Monoclinic TiMo2Si3Ge3 from first principles

This crystal was modelled from TiMo2Ge6 (C222; itself a constructed crystal) by replacing 50% of the Ge by Si in an ordered pattern.

How was it computed?
The geometry is from r2SCAN (our DFT code, 500 eV cutoff) under symmetry constraints. Values from the hybrid HSE06 (our DFT code) and PBEsol (our DFT code) follow a separate relaxation.

Computing times, on virtual CPUs of a shared AMD EPYC server
Method | k-points | One run
r2SCAN (our DFT code) | 7×7×5 | 82 s on 1 CPU
r2SCAN (GPAW) | 7×7×5 | not given
PBEsol (our DFT code) | 7×7×5 | 86 s on 1 CPU
r2SCAN-L (VASP) | 7×7×5 | not given
r2SCAN (our DFT code, second run) | 7×7×5 | 61 s on 1 CPU
HSE06 (our DFT code) | 7×7×5 | 95 s on 4 CPUs
One run is the wall time to compute the 9-atom cell from scratch, at fixed geometry with those k-points, plus any analysis of its bands, orbitals and charges, which differs between methods.

HSE06 tends to make a metal's bands too wide and its moments too large, so a GGA is often nearer to measurement. The density of states is a broadened average over interpolated bands, and can be 20% or more from the value at the Fermi level itself.

Where are the atoms?
{"space_group": "C2 (No. 5)", "abc_angstrom": [4.786, 8.237, 6.563], "angles": [90, 90.11, 90], "sites": [["Ti", "2a", 0, 0.9987, 0], ["Si", "2a", 0, 0.6595, 0], ["Ge", "2a", 0, 0.3425, 0], ["Si", "4c", 0.2453, 0.4156, 0.3339], ["Ge", "4c", 0.2532, 0.0835, 0.3313], ["Mo", "4c", 0.2534, 0.2505, 0.6692]]}

What does the calculation predict?
Formation energy (eV/atom): r2SCAN gives −0.294, HSE06 gives −0.360, PBEsol gives −0.440
Volume per atom (Å³): r2SCAN gives 14.37, HSE06 gives 14.22, PBEsol gives 14.20
Density of states within 0.4 eV of E_F (states/eV per atom): r2SCAN gives 0.34, HSE06 gives 0.22, PBEsol gives 0.38

It has no band gap in r2SCAN, and the states at the Fermi level are mainly Mo d and Ti d. It has none in HSE06 either.

What is known of its stability?
At 0 K, the machine-learned potential PET-OMat-S finds no imaginary vibration in a supercell of 72 atoms. Its r2SCAN energy of mixing from TiMo2Ge6 and TiMo2Si6 in the C222 structure is +30 meV/atom.